Relaxed point defects in ZnHf4N3 (P63/mmc)

Each is one defect in a periodic cell, named by the atoms that it adds and removes. Nearby atoms may have rearranged, and its site needn't be the most stable one. Unless it was free, the lattice is the bulk crystal's, which may come from another functional.

O in place of one N atom (Hf56N41OZn14), relaxed in r2SCAN:
112
Lattice="-8.0186 -2.7777 0 6.4149 -5.5555 0 0 0 24.2876" pbc="T T T"
N -3.2 -5.572 0.001
N -0.011 -5.569 0
N 3.226 -5.558 0
N -4.828 -2.775 0.001
N -1.592 -2.763 0.001
N 1.598 -2.761 0.001
O 0 0 0.002
Hf 1.597 -6.481 1.345
Hf -3.207 -3.703 1.336
Hf 0.005 -3.697 1.345
Hf 3.211 -3.709 1.346
Hf -1.599 -6.427 1.389
Hf -6.37 -3.734 1.389
Hf -1.652 -0.948 1.388
N -0.004 -7.41 2.589
N -4.805 -4.632 2.609
N -1.603 -4.623 2.608
N 1.604 -4.629 2.602
N 4.817 -4.632 2.589
N -3.212 -1.855 2.608
N 0 -1.845 2.589
Hf -3.216 -5.558 3.865
Hf 0.004 -5.559 3.87
Hf 3.21 -5.551 3.87
Hf -8.018 -2.777 3.858
Hf -4.808 -2.768 3.863
Hf -1.596 -2.784 3.863
Hf 1.599 -2.778 3.87
Zn -1.602 -6.492 6.072
Zn 1.611 -6.474 6.074
Zn -6.421 -3.694 6.071
Zn -3.205 -3.7 6.068
Zn 0.004 -3.711 6.075
Zn 3.2 -3.702 6.075
Zn -1.59 -0.922 6.071
Hf -3.204 -5.553 8.277
Hf 0.003 -5.554 8.278
Hf 3.212 -5.554 8.278
Hf -8.015 -2.776 8.284
Hf -4.808 -2.776 8.278
Hf -1.601 -2.776 8.278
Hf 1.607 -2.775 8.278
N 0.005 -7.405 9.549
N -4.807 -4.628 9.548
N -1.6 -4.628 9.549
N 1.608 -4.627 9.548
N 4.814 -4.626 9.549
N 0.003 -1.851 9.549
N -3.204 -1.85 9.549
Hf -1.6 -6.479 10.794
Hf 1.608 -6.479 10.794
Hf -6.411 -3.702 10.794
Hf -3.204 -3.702 10.793
Hf 0.004 -3.701 10.794
Hf 3.212 -3.702 10.794
Hf -1.6 -0.924 10.794
N -3.204 -5.553 12.145
N 0.004 -5.553 12.145
N 3.211 -5.553 12.145
N -8.015 -2.776 12.145
N -4.807 -2.776 12.145
N -1.6 -2.776 12.145
N 1.608 -2.776 12.145
Hf 0.004 -7.405 13.495
Hf -4.807 -4.627 13.495
Hf -1.6 -4.628 13.495
Hf 1.608 -4.627 13.496
Hf 4.815 -4.628 13.495
Hf -3.203 -1.849 13.495
Hf 0.004 -1.85 13.495
N -1.599 -6.478 14.74
N 1.608 -6.479 14.741
N -6.411 -3.702 14.74
N -3.204 -3.701 14.741
N 0.004 -3.702 14.741
N 3.211 -3.702 14.74
N -1.601 -0.924 14.74
Hf -3.204 -5.554 16.011
Hf 0.004 -5.554 16.012
Hf 3.211 -5.553 16.012
Hf -8.015 -2.776 16.006
Hf -4.809 -2.776 16.011
Hf -1.599 -2.775 16.011
Hf 1.607 -2.776 16.011
Zn -0.008 -7.41 18.218
Zn -4.8 -4.631 18.215
Zn -1.606 -4.621 18.215
Zn 1.605 -4.626 18.221
Zn 4.822 -4.633 18.218
Zn -3.21 -1.859 18.214
Zn 0.005 -1.84 18.218
Hf -3.201 -5.554 20.42
Hf 3.206 -5.564 20.425
Hf -0.006 -5.548 20.425
Hf -8.018 -2.777 20.431
Hf -4.813 -2.782 20.419
Hf -1.606 -2.773 20.419
Hf 1.614 -2.775 20.426
N -1.603 -6.486 21.7
N 1.61 -6.478 21.681
N -6.419 -3.7 21.7
N -3.207 -3.703 21.687
N 0.001 -3.71 21.681
N 3.203 -3.7 21.682
N -1.599 -0.922 21.699
Hf 0.049 -7.384 22.9
Hf -4.814 -4.623 22.944
Hf -1.606 -4.635 22.944
Hf 4.768 -4.599 22.901
Hf -3.2 -1.852 22.943
Hf -0.004 -1.904 22.901
Hf 1.605 -4.629 22.953

F in place of one N atom (FHf56N41Zn14), relaxed in r2SCAN:
112
Lattice="-8.0186 -2.7777 0 6.4149 -5.5555 0 0 0 24.2876" pbc="T T T"
F -1.601 -8.331 0.001
N -3.195 -5.585 0.003
N -0.019 -5.579 -0.001
N 3.242 -5.561 -0.001
N -4.841 -2.77 0.003
N -1.58 -2.752 0.002
N 1.596 -2.745 -0.001
Hf 1.585 -6.482 1.343
Hf -3.205 -3.702 1.328
Hf 0.011 -3.683 1.343
Hf 3.222 -3.72 1.343
Hf -1.592 -6.351 1.439
Hf -6.306 -3.775 1.439
Hf -1.718 -0.981 1.439
N -0.005 -7.413 2.587
N -4.785 -4.642 2.637
N -1.601 -4.601 2.637
N 1.606 -4.628 2.61
N 4.823 -4.632 2.587
N -3.229 -1.864 2.637
N 0 -1.841 2.587
Hf -8.016 -2.776 3.843
Hf -3.219 -5.561 3.881
Hf 0.011 -5.56 3.885
Hf 3.21 -5.544 3.885
Hf -4.808 -2.761 3.881
Hf -1.589 -2.784 3.881
Hf 1.597 -2.782 3.885
Zn -1.594 -6.52 6.076
Zn 1.616 -6.463 6.084
Zn -6.45 -3.689 6.076
Zn -3.207 -3.702 6.075
Zn 0.014 -3.72 6.083
Zn 3.188 -3.703 6.084
Zn -1.571 -0.898 6.076
Hf -3.204 -5.555 8.277
Hf 0 -5.555 8.281
Hf 3.211 -5.555 8.281
Hf -8.016 -2.777 8.298
Hf -4.811 -2.777 8.277
Hf -1.601 -2.775 8.277
Hf 1.606 -2.775 8.281
N -4.807 -4.628 9.549
N -1.602 -4.627 9.549
N -3.206 -1.852 9.549
N 0.005 -7.406 9.553
N 1.606 -4.628 9.551
N 4.811 -4.626 9.553
N 0.001 -1.854 9.553
Hf -1.602 -6.479 10.796
Hf 1.606 -6.481 10.795
Hf -6.412 -3.703 10.796
Hf -3.205 -3.702 10.792
Hf 0.002 -3.702 10.795
Hf 3.21 -3.702 10.795
Hf -1.602 -0.925 10.796
N -3.205 -5.553 12.145
N 0.003 -5.554 12.145
N 3.208 -5.554 12.145
N -8.016 -2.777 12.145
N -4.808 -2.777 12.145
N -1.603 -2.777 12.145
N 1.606 -2.778 12.145
Hf 0.003 -7.406 13.493
Hf -4.81 -4.629 13.494
Hf -1.601 -4.629 13.494
Hf 1.606 -4.628 13.497
Hf 4.813 -4.628 13.493
Hf -3.205 -1.85 13.494
Hf 0.002 -1.851 13.493
N -1.601 -6.477 14.736
N 1.607 -6.479 14.74
N -6.411 -3.705 14.736
N -3.205 -3.702 14.739
N 0.003 -3.704 14.74
N 3.208 -3.703 14.74
N -1.605 -0.925 14.736
Hf -3.205 -5.556 16.008
Hf 0.002 -5.556 16.012
Hf 3.211 -5.553 16.013
Hf -8.016 -2.777 15.991
Hf -4.811 -2.776 16.008
Hf -1.6 -2.776 16.008
Hf 1.604 -2.775 16.012
Zn -0.027 -7.431 18.213
Zn -4.789 -4.628 18.206
Zn -1.613 -4.611 18.206
Zn 1.603 -4.627 18.215
Zn 4.852 -4.64 18.213
Zn -3.215 -1.871 18.206
Zn -0.004 -1.812 18.213
Hf 3.209 -5.569 20.408
Hf -3.196 -5.549 20.405
Hf -0.01 -5.546 20.408
Hf -8.016 -2.776 20.446
Hf -4.809 -2.787 20.405
Hf -1.611 -2.771 20.404
Hf 1.619 -2.77 20.409
N -1.6 -6.49 21.702
N 1.63 -6.467 21.653
N -6.422 -3.699 21.702
N -3.205 -3.702 21.679
N 0.002 -3.73 21.653
N 3.187 -3.689 21.653
N -1.594 -0.918 21.702
Hf 0.119 -7.35 22.85
Hf -4.821 -4.611 22.946
Hf -1.61 -4.647 22.946
Hf 4.707 -4.556 22.85
Hf -0.007 -1.979 22.85
Hf -3.184 -1.848 22.946
Hf 1.606 -4.628 22.962

H in place of one N atom (HHf56N41Zn14), relaxed in r2SCAN:
112
Lattice="-8.0186 -2.7777 0 6.4149 -5.5555 0 0 0 24.2876" pbc="T T T"
N 3.174 -5.557 0
N -3.226 -5.528 0
N 0.015 -5.526 0
N -4.778 -2.776 0
N -1.619 -2.807 0
N 1.622 -2.805 0
H 0 0 0
Hf -1.604 -6.468 1.331
Hf 1.597 -6.485 1.337
Hf -6.403 -3.711 1.331
Hf -3.207 -3.704 1.334
Hf 0.001 -3.696 1.337
Hf 3.214 -3.708 1.337
Hf -1.616 -0.933 1.331
N 0.019 -7.398 2.612
N -4.811 -4.628 2.592
N -1.605 -4.63 2.592
N 1.604 -4.63 2.589
N 4.793 -4.618 2.612
N -3.206 -1.853 2.592
N -0.001 -1.873 2.612
Hf 0 0 3.82
Hf -3.197 -5.565 3.868
Hf -0.007 -5.562 3.859
Hf 3.216 -5.558 3.859
Hf -4.824 -2.782 3.868
Hf -1.601 -2.764 3.868
Hf 1.602 -2.769 3.859
Zn -1.586 -6.514 6.064
Zn 1.602 -6.469 6.067
Zn -6.452 -3.703 6.064
Zn -3.207 -3.704 6.067
Zn 0.012 -3.708 6.067
Zn 3.198 -3.712 6.067
Zn -1.585 -0.894 6.064
Hf -3.206 -5.558 8.271
Hf -0.001 -5.556 8.275
Hf 3.208 -5.556 8.275
Hf -4.814 -2.778 8.271
Hf -1.602 -2.775 8.271
Hf 1.604 -2.777 8.275
Hf 0 0 8.29
N 0.002 -7.407 9.548
N -4.809 -4.63 9.544
N -1.604 -4.628 9.544
N 1.604 -4.63 9.546
N 4.809 -4.628 9.548
N -3.209 -1.853 9.544
N -0.001 -1.854 9.548
Hf -1.603 -6.48 10.794
Hf 1.604 -6.482 10.793
Hf -6.414 -3.705 10.794
Hf -3.207 -3.704 10.791
Hf -0.001 -3.704 10.793
Hf 3.208 -3.703 10.793
Hf -1.605 -0.926 10.794
N -3.207 -5.555 12.144
N 0 -5.555 12.144
N 3.207 -5.555 12.144
N -4.811 -2.778 12.144
N -1.604 -2.778 12.144
N 1.604 -2.778 12.144
N 0 0 12.144
Hf 0.001 -7.407 13.494
Hf -4.811 -4.63 13.495
Hf -1.603 -4.629 13.495
Hf 1.604 -4.63 13.496
Hf 4.811 -4.629 13.494
Hf -3.208 -1.851 13.495
Hf 0 -1.853 13.494
N -1.603 -6.479 14.74
N 1.605 -6.48 14.744
N -6.413 -3.705 14.74
N -3.207 -3.704 14.742
N 0.001 -3.706 14.744
N 3.205 -3.703 14.744
N -1.606 -0.927 14.74
Hf -3.208 -5.556 16.012
Hf -0.001 -5.558 16.016
Hf 3.21 -5.555 16.016
Hf -4.812 -2.777 16.012
Hf -1.603 -2.778 16.012
Hf 1.602 -2.775 16.016
Hf 0 0 15.998
Zn -0.019 -7.439 18.223
Zn -4.801 -4.622 18.221
Zn -1.615 -4.625 18.221
Zn 1.604 -4.63 18.22
Zn 4.848 -4.63 18.223
Zn -3.206 -1.864 18.221
Zn -0.018 -1.819 18.223
Hf -3.205 -5.564 20.429
Hf -0.003 -5.569 20.42
Hf 3.22 -5.551 20.42
Hf -4.82 -2.775 20.429
Hf -1.597 -2.772 20.429
Hf 1.593 -2.769 20.42
Hf 0 0 20.468
N -1.602 -6.46 21.676
N 1.602 -6.48 21.695
N -6.397 -3.716 21.676
N -3.207 -3.704 21.699
N 0.002 -3.703 21.695
N 3.207 -3.705 21.695
N -1.623 -0.935 21.676
Hf 0.012 -7.401 22.956
Hf -4.817 -4.625 22.95
Hf -1.604 -4.637 22.95
Hf 1.604 -4.63 22.954
Hf 4.799 -4.623 22.956
Hf 0 -1.865 22.956
Hf -3.201 -1.849 22.95

S in place of one N atom (Hf56N41SZn14), relaxed in r2SCAN:
112
Lattice="-8.0186 -2.7777 0 6.4149 -5.5555 0 0 0 24.2876" pbc="T T T"
N -1.602 -8.331 0.004
N -3.207 -5.558 0.004
N -0.003 -5.555 0.004
N 3.211 -5.554 0.008
N -4.815 -2.776 0.008
N -1.604 -2.782 0.008
N 1.604 -2.778 0.011
Hf -1.604 -6.481 1.351
Hf 1.602 -6.482 1.355
Hf -6.415 -3.703 1.357
Hf -3.206 -3.705 1.355
Hf -0.001 -3.704 1.357
Hf 3.208 -3.704 1.357
Hf -1.604 -0.924 1.355
N -0.002 -7.406 2.601
N -4.812 -4.63 2.6
N -1.604 -4.632 2.601
N 1.604 -4.629 2.6
N 4.813 -4.629 2.601
N -3.207 -1.852 2.598
N 0 -1.852 2.6
Hf -3.208 -5.555 3.869
Hf 0.001 -5.555 3.869
Hf 3.208 -5.556 3.864
Hf -4.811 -2.777 3.864
Hf -1.605 -2.778 3.864
Hf 1.604 -2.778 3.869
Hf 0 -0.001 3.869
Zn -1.604 -6.481 6.059
Zn 1.614 -6.486 6.062
Zn -6.404 -3.703 6.063
Zn -3.208 -3.692 6.062
Zn -0.006 -3.694 6.063
Zn 3.202 -3.713 6.063
Zn -1.613 -0.932 6.062
Hf -1.605 -8.33 8.252
Hf -3.205 -5.556 8.252
Hf -0.002 -5.558 8.252
Hf 3.208 -5.556 8.261
Hf -4.811 -2.777 8.261
Hf -1.605 -2.778 8.261
Hf 1.604 -2.778 8.258
N -0.002 -7.406 9.523
N -4.812 -4.629 9.516
N -1.603 -4.632 9.523
N 1.605 -4.629 9.516
N 4.813 -4.628 9.523
N -3.207 -1.852 9.514
N 0 -1.853 9.516
Hf -1.604 -6.481 10.78
Hf 1.606 -6.475 10.766
Hf -6.422 -3.708 10.765
Hf -3.214 -3.705 10.766
Hf 0.008 -3.708 10.765
Hf 3.207 -3.695 10.765
Hf -1.599 -0.931 10.766
N -3.216 -5.556 12.12
N 3.199 -5.559 12.116
N 0.004 -5.548 12.12
N -4.804 -2.784 12.116
N -1.602 -2.768 12.116
N 1.604 -2.778 12.123
N 0.005 -0.007 12.12
Hf 0.066 -7.438 13.426
Hf 4.751 -4.671 13.426
Hf -1.61 -4.557 13.426
Hf -4.803 -4.637 13.474
Hf 1.593 -4.633 13.474
Hf -3.207 -1.852 13.48
Hf 0.002 -1.841 13.474
N 1.605 -6.469 14.735
N -6.413 -3.705 14.722
N -3.219 -3.709 14.735
N 0.001 -3.702 14.722
N 3.205 -3.704 14.722
N -1.594 -0.933 14.735
S -1.604 -6.481 14.941
Hf 3.219 -5.563 15.976
Hf -4.811 -2.764 15.976
Hf -1.616 -2.784 15.976
Hf 1.604 -2.778 15.961
Hf -3.376 -5.475 16.185
Hf 0.154 -5.45 16.185
Hf 0.015 -0.186 16.185
Zn -5.1 -4.467 18.248
Zn 1.889 -4.461 18.248
Zn 0.003 -2.184 18.248
Zn -3.207 -1.852 18.218
Zn 0.144 -7.421 18.25
Zn 4.727 -4.748 18.25
Zn -1.664 -4.498 18.25
Hf -3.231 -5.561 20.372
Hf 0.007 -5.532 20.372
Hf 0.017 -0.017 20.372
Hf 3.201 -5.571 20.471
Hf -4.794 -2.776 20.471
Hf -1.614 -2.764 20.471
Hf 1.604 -2.778 20.489
N -1.604 -6.481 21.659
N 1.582 -6.475 21.708
N -6.416 -3.694 21.716
N -3.203 -3.726 21.708
N -0.008 -3.71 21.716
N 3.217 -3.708 21.716
N -1.587 -0.911 21.708
Hf -0.005 -7.402 22.937
Hf -1.606 -4.637 22.937
Hf 4.819 -4.628 22.937
Hf -4.805 -4.629 22.956
Hf 1.601 -4.636 22.956
Hf -3.207 -1.852 22.956
Hf -0.004 -1.846 22.956

C in place of one N atom (CHf56N41Zn14), relaxed in r2SCAN:
112
Lattice="-8.0186 -2.7777 0 6.4149 -5.5555 0 0 0 24.2876" pbc="T T T"
N -3.207 -5.556 0.003
N 0 -5.555 0.003
N 3.208 -5.555 0.004
N -4.812 -2.777 0.004
N -1.604 -2.779 0.004
N 1.604 -2.778 0.004
N 0 0 0.003
Hf -1.604 -6.481 1.352
Hf 1.603 -6.481 1.353
Hf -6.415 -3.704 1.353
Hf -3.207 -3.704 1.353
Hf 0 -3.704 1.353
Hf 3.207 -3.704 1.353
Hf -1.604 -0.926 1.353
N -0.001 -7.407 2.598
N -4.811 -4.629 2.599
N -1.604 -4.63 2.598
N 1.604 -4.63 2.599
N 4.812 -4.629 2.598
N -3.207 -1.852 2.598
N 0 -1.852 2.599
Hf -3.208 -5.555 3.867
Hf 0 -5.555 3.867
Hf 3.208 -5.556 3.866
Hf -4.811 -2.777 3.866
Hf -1.604 -2.778 3.866
Hf 1.604 -2.778 3.866
Hf 0 0 3.867
Zn -1.604 -6.481 6.069
Zn 1.608 -6.483 6.068
Zn -6.413 -3.703 6.068
Zn -3.208 -3.7 6.068
Zn -0.001 -3.702 6.068
Zn 3.207 -3.706 6.068
Zn -1.607 -0.929 6.068
Hf -3.208 -5.555 8.27
Hf 0.001 -5.555 8.27
Hf 3.207 -5.555 8.269
Hf -4.812 -2.778 8.269
Hf -1.603 -2.778 8.269
Hf 1.604 -2.778 8.268
Hf 0 -0.001 8.27
N -0.003 -7.408 9.542
N -4.81 -4.63 9.545
N -1.601 -4.632 9.542
N 1.603 -4.63 9.545
N 4.812 -4.626 9.542
N -3.207 -1.852 9.542
N 0 -1.851 9.545
Hf -1.604 -6.481 10.792
Hf 1.602 -6.485 10.785
Hf -6.413 -3.703 10.788
Hf -3.204 -3.704 10.785
Hf -0.001 -3.702 10.788
Hf 3.207 -3.706 10.788
Hf -1.606 -0.923 10.785
N -3.215 -5.551 12.128
N 0.008 -5.551 12.128
N 3.199 -5.56 12.131
N -4.803 -2.783 12.131
N -1.603 -2.768 12.131
N 1.604 -2.778 12.138
N 0 -0.009 12.128
Hf -0.017 -7.397 13.495
Hf -4.808 -4.63 13.49
Hf -1.604 -4.649 13.495
Hf 1.602 -4.632 13.49
Hf 4.828 -4.62 13.495
Hf -3.207 -1.852 13.482
Hf -0.001 -1.849 13.49
N 1.607 -6.482 14.734
N -6.414 -3.708 14.736
N -3.208 -3.7 14.734
N 0.003 -3.701 14.736
N 3.203 -3.702 14.736
N -1.606 -0.928 14.734
C -1.604 -6.481 14.775
Hf -3.218 -5.55 16.025
Hf 3.211 -5.556 16.001
Hf 0.01 -5.549 16.025
Hf -4.812 -2.775 16.001
Hf -1.606 -2.78 16.001
Hf 1.604 -2.778 16.01
Hf 0.001 -0.012 16.025
Zn 0.052 -7.427 18.224
Zn 4.769 -4.665 18.224
Zn -4.858 -4.587 18.224
Zn -1.613 -4.575 18.224
Zn 1.664 -4.61 18.224
Zn -3.207 -1.852 18.218
Zn -0.014 -1.914 18.224
Hf -3.21 -5.557 20.417
Hf 0 -5.553 20.417
Hf 3.205 -5.56 20.439
Hf -4.806 -2.778 20.439
Hf -1.606 -2.774 20.439
Hf 1.604 -2.778 20.432
Hf 0.002 -0.001 20.417
N -1.604 -6.481 21.688
N 1.598 -6.48 21.7
N -6.416 -3.703 21.698
N -3.206 -3.709 21.7
N 0 -3.705 21.698
N 3.209 -3.703 21.698
N -1.6 -0.922 21.7
Hf -0.002 -7.406 22.941
Hf -4.81 -4.63 22.944
Hf -1.604 -4.631 22.941
Hf 1.603 -4.63 22.944
Hf 4.813 -4.629 22.941
Hf -3.207 -1.852 22.946
Hf 0 -1.851 22.944
